Relaxed surfaces of Sc6In2O (Fm-3m)

Miller indices refer to the conventional cell with roughly a = 9.0 Å. A slab's termination, or an adsorbate's site, needn't be the most stable one. Unless it was free, the lattice is the bulk crystal's, which may come from another functional.

A (511) slab (12 In, 6 O and 36 Sc atoms, net moment 20 μB), relaxed in r2SCAN with the first 23 atoms held:
54
Lattice="6.3503 0 0 -3.1751 16.4985 0 0 0 24.8379" pbc="T T F"
In 0 2.444 10.475
Sc 3.175 2.445 10.471
Sc -1.59 10.691 10.474
Sc 1.59 10.691 10.474
O 0 12.221 10.907
Sc 0 5.498 11.342
In 3.175 5.5 11.339
Sc -1.59 13.751 11.339
Sc 1.59 13.751 11.339
Sc 1.585 0.303 12.202
Sc 4.765 0.303 12.202
In 0 8.555 12.203
Sc 3.175 8.556 12.199
O 3.175 1.833 12.635
Sc 1.585 3.363 13.068
Sc 4.765 3.363 13.068
Sc 0 11.609 13.071
In 3.175 11.61 13.067
Sc 1.585 6.413 13.93
Sc 4.765 6.413 13.93
In 0 14.665 13.931
Sc 3.175 14.666 13.928
O 3.175 7.944 14.363
O 0 0.404 7.691
Sc 3.175 10.033 7.834
Sc 1.623 1.522 7.903
Sc 4.727 1.522 7.903
In 0 9.814 8.04
Sc 1.556 4.583 8.828
Sc 4.794 4.583 8.828
Sc 0 12.83 8.774
In 3.175 12.77 8.905
O 0 6.092 9.181
Sc 3.175 15.716 9.327
Sc 1.559 7.631 9.52
Sc 4.792 7.631 9.52
In 0 15.907 9.626
In 0 1.216 14.763
Sc 3.175 1.212 14.783
Sc -1.612 9.478 14.814
Sc 1.612 9.478 14.814
In 3.175 4.26 15.657
Sc 0 4.387 15.837
Sc -1.603 12.553 15.754
Sc 1.603 12.553 15.754
O 3.175 14.082 16.073
In 0 7.377 16.367
Sc 3.175 7.319 16.503
Sc -1.604 15.567 16.485
Sc 1.604 15.567 16.485
In 3.175 10.357 17.237
Sc 1.582 2.068 17.292
Sc 4.769 2.068 17.292
Sc 0 10.16 17.44

A (511) slab (12 In, 6 O and 36 Sc atoms, net moment 21 μB), relaxed in r2SCAN with the first 19 atoms held:
54
Lattice="6.3503 0 0 -3.1751 16.4985 0 0 0 26.1386" pbc="T T F"
O 3.175 1.833 11.339
Sc 1.585 3.363 11.772
Sc 4.765 3.363 11.772
Sc 0 11.609 11.775
In 3.175 11.61 11.772
Sc 1.585 6.413 12.635
Sc 4.765 6.413 12.635
In 0 14.665 12.636
Sc 3.175 14.666 12.632
O 3.175 7.944 13.068
In 0 1.222 13.5
Sc 3.175 1.221 13.504
Sc -1.585 9.474 13.501
Sc 1.585 9.474 13.501
Sc 0 4.278 14.36
In 3.175 4.277 14.364
Sc -1.585 12.524 14.363
Sc 1.585 12.524 14.363
O 3.175 14.054 14.796
Sc 1.508 4.613 7.542
Sc 4.842 4.613 7.542
O 0 6.134 7.904
Sc 1.576 7.609 8.378
Sc 4.774 7.609 8.378
Sc 3.175 2.358 9.184
In 0 2.452 9.182
Sc -1.566 10.705 9.242
Sc 1.566 10.705 9.242
O 0 12.23 9.524
In 3.175 5.486 10.038
Sc 0 5.534 10.114
Sc -1.548 13.694 10.078
Sc 1.548 13.694 10.078
Sc 1.587 0.314 10.902
Sc 4.763 0.314 10.902
In 0 8.568 10.897
Sc 3.175 8.552 10.912
In 0 7.321 15.256
Sc 3.175 7.442 15.257
Sc -1.584 15.557 15.251
Sc 1.584 15.557 15.251
In 3.175 10.457 15.932
Sc 1.601 2.093 16.102
Sc 4.749 2.093 16.102
Sc 0 10.364 16.216
O 0 3.628 16.496
In 0 13.462 16.816
Sc 3.175 13.441 16.932
Sc 1.552 5.132 16.957
Sc 4.798 5.132 16.957
In 3.175 16.478 17.695
Sc 0 16.41 17.937
In 3.175 3.097 18.491
Sc 0 2.894 18.576

A (511) slab (12 In, 6 O and 36 Sc atoms, net moment 19.9 μB), relaxed in r2SCAN:
54
Lattice="6.3503 0 0 -3.1751 16.4985 0 0 0 24.4132" pbc="T T F"
Sc 0 0.735 7.513
In 3.175 0.63 7.612
Sc -1.657 8.878 7.622
Sc 1.657 8.878 7.622
O 3.175 10.403 7.885
Sc 3.175 3.739 8.158
In 0 3.614 8.437
Sc -1.616 11.854 8.381
Sc 1.616 11.854 8.381
Sc 0 6.529 9.117
Sc -1.598 15.018 9.113
Sc 1.598 15.018 9.113
In 3.175 6.721 9.191
O 0 0.029 9.58
Sc 1.594 1.552 10.035
Sc 4.756 1.552 10.035
In 0 9.768 10.065
Sc 3.175 9.777 10.142
Sc 1.615 4.567 10.901
Sc 4.736 4.567 10.901
Sc 0 12.89 10.908
In 3.175 12.854 10.885
O 0 6.082 11.307
Sc 3.175 15.887 11.714
Sc 1.56 7.615 11.75
Sc 4.79 7.615 11.75
In 0 15.896 11.755
In 0 2.436 12.658
Sc 3.175 2.445 12.7
Sc -1.56 10.716 12.663
Sc 1.56 10.716 12.663
O 0 12.249 13.106
Sc 0 5.442 13.505
In 3.175 5.478 13.528
Sc -1.615 13.765 13.512
Sc 1.615 13.765 13.512
In 0 8.564 14.348
Sc 3.175 8.554 14.271
Sc 1.581 0.281 14.379
Sc 4.769 0.281 14.379
O 3.175 1.804 14.833
In 3.175 11.611 15.222
Sc 1.598 3.314 15.3
Sc 4.752 3.314 15.3
Sc 0 11.803 15.296
Sc 1.616 6.478 16.032
Sc 4.734 6.478 16.032
In 0 14.718 15.976
Sc 3.175 14.592 16.255
O 3.175 7.928 16.528
In 0 1.203 16.801
Sc -1.657 9.454 16.791
Sc 1.657 9.454 16.791
Sc 3.175 1.098 16.9

A (211) slab (12 In, 6 O and 36 Sc atoms, net moment 19 μB), relaxed in r2SCAN:
54
Lattice="6.3503 0 0 0 15.5549 0 0 0 25.8959" pbc="T T F"
Sc 1.612 1.288 7.561
Sc 4.739 1.288 7.561
Sc 0 6.506 8.437
Sc 0 14.327 8.379
In 3.175 14.328 8.421
In 3.175 6.274 8.473
O 3.175 10.574 8.705
Sc 1.606 11.674 9.185
Sc 4.745 11.674 9.185
Sc 1.561 3.911 9.304
Sc 4.789 3.911 9.304
Sc 3.175 8.981 9.892
In 0 1.315 10.231
O 0 5.219 10.189
In 0 9.09 10.203
Sc 3.175 1.33 10.252
Sc 1.584 6.486 11.123
Sc 4.766 6.486 11.123
Sc 1.592 14.26 11.122
Sc 4.758 14.26 11.122
Sc 0 3.9 12.03
In 3.175 3.88 12.047
Sc 0 11.639 11.994
In 3.175 11.681 12.033
O 3.175 0.007 12.07
Sc 1.604 9.086 12.892
Sc 4.746 9.086 12.892
Sc 1.571 1.284 13.003
Sc 4.779 1.284 13.003
In 0 6.489 13.849
O 0 10.363 13.826
Sc 3.175 6.47 13.866
In 0 14.244 13.863
Sc 3.175 14.286 13.901
Sc 1.591 3.884 14.773
Sc 4.759 3.884 14.773
Sc 1.583 11.665 14.774
Sc 4.768 11.665 14.774
Sc 0 9.04 15.644
In 3.175 1.28 15.693
O 3.175 5.151 15.707
In 3.175 9.055 15.665
Sc 0 1.389 16.004
Sc 1.614 6.459 16.592
Sc 4.737 6.459 16.592
Sc 1.569 14.251 16.711
Sc 4.781 14.251 16.711
O 0 15.351 17.19
In 0 4.096 17.423
Sc 3.175 3.864 17.459
In 0 11.597 17.475
Sc 3.175 11.598 17.516
Sc 1.563 9.082 18.335
Sc 4.787 9.082 18.335

A (211) slab (12 In, 6 O and 36 Sc atoms, net moment 19.4 μB), relaxed in r2SCAN with the first 18 atoms held:
54
Lattice="6.3503 0 0 0 15.5549 0 0 0 24.9871" pbc="T T F"
Sc 0 1.298 11.116
In 3.175 1.296 11.119
O 3.175 5.185 11.119
Sc 0 9.072 11.123
In 3.175 9.074 11.119
Sc 1.585 6.483 12.038
Sc 4.765 6.483 12.038
Sc 1.59 14.256 12.034
Sc 4.76 14.256 12.034
Sc 3.175 11.668 12.95
O 0 0 12.953
In 0 3.889 12.953
Sc 3.175 3.887 12.956
In 0 11.666 12.953
Sc 1.59 1.298 13.871
Sc 4.76 1.298 13.871
Sc 1.585 9.072 13.868
Sc 4.765 9.072 13.868
Sc 0 4.154 7.482
In 3.175 3.847 7.604
In 3.175 11.442 7.577
Sc 0 11.734 7.572
O 3.175 0.21 7.825
Sc 1.592 1.321 8.252
Sc 4.759 1.321 8.252
Sc 1.546 9.097 8.389
Sc 4.805 9.097 8.389
Sc 3.175 14.18 9.011
Sc 3.175 6.418 9.273
In 0 6.543 9.313
O 0 10.388 9.298
In 0 14.289 9.325
Sc 1.583 3.889 10.18
Sc 4.767 3.889 10.18
Sc 1.587 11.677 10.216
Sc 4.763 11.677 10.216
Sc 0 6.494 14.689
In 3.175 6.493 14.803
O 3.175 10.358 14.796
Sc 0 14.224 14.761
In 3.175 14.246 14.779
Sc 1.55 3.907 15.736
Sc 4.801 3.907 15.736
Sc 1.592 11.65 15.706
Sc 4.758 11.65 15.706
In 0 1.274 16.585
O 0 5.26 16.552
In 0 9.085 16.615
Sc 3.175 1.291 16.671
Sc 3.175 9.167 16.653
Sc 1.504 6.516 17.434
Sc 4.846 6.516 17.434
Sc 1.554 14.323 17.446
Sc 4.797 14.323 17.446

A (310) slab (16 In, 8 O and 48 Sc atoms, net moment 24.5 μB), relaxed in r2SCAN:
72
Lattice="8.9807 0 0 0 14.1997 0 0 0 26.2573" pbc="T T F"
Sc 0 2.459 7.478
Sc 4.49 9.45 7.526
Sc 2.072 11.368 8.201
Sc 6.909 11.368 8.201
In 2.205 4.263 8.329
In 6.775 4.263 8.329
O 0 11.629 8.334
Sc 4.49 6.39 8.702
Sc 0 6.379 8.859
Sc 4.49 13.452 8.879
Sc 0 13.636 8.923
Sc 2.315 1.422 9.529
Sc 6.665 1.422 9.529
In 2.282 8.534 9.55
In 6.699 8.534 9.55
O 4.49 1.332 9.669
Sc 4.49 3.503 10.178
Sc 0 3.583 10.326
Sc 0 10.58 10.253
Sc 4.49 10.665 10.301
O 0 5.711 10.983
Sc 2.264 5.71 10.951
Sc 6.717 5.71 10.951
In 2.253 12.801 11.002
In 6.728 12.801 11.002
Sc 0 0.741 11.726
Sc 0 7.806 11.667
Sc 4.49 7.81 11.686
Sc 4.49 0.681 11.77
In 2.25 2.84 12.433
In 6.731 2.84 12.433
O 4.49 9.949 12.416
Sc 2.25 9.956 12.401
Sc 6.731 9.956 12.401
Sc 4.49 4.932 13.142
Sc 0 5.008 13.115
Sc 0 12.074 13.097
Sc 4.49 12.065 13.16
In 2.24 7.1 13.824
In 6.74 7.1 13.824
O 0 14.191 13.841
Sc 2.24 14.183 13.856
Sc 6.74 14.183 13.856
Sc 4.49 9.199 14.531
Sc 0 9.259 14.488
Sc 0 2.13 14.571
Sc 4.49 2.134 14.59
Sc 2.226 4.229 15.307
O 4.49 4.229 15.274
Sc 6.754 4.229 15.307
In 2.238 11.339 15.255
In 6.743 11.339 15.255
Sc 4.49 6.357 15.931
Sc 0 13.474 15.956
Sc 4.49 13.559 16.004
Sc 0 6.437 16.079
O 0 8.608 16.588
In 2.209 1.405 16.707
In 6.772 1.405 16.707
Sc 2.175 8.518 16.728
Sc 6.806 8.518 16.728
Sc 4.49 10.503 17.334
Sc 4.49 3.561 17.399
Sc 0 10.687 17.378
Sc 0 3.549 17.555
In 2.285 5.677 17.928
In 6.695 5.677 17.928
O 4.49 12.511 17.923
Sc 2.419 12.772 18.056
Sc 6.562 12.772 18.056
Sc 0 0.49 18.732
Sc 4.49 7.481 18.779
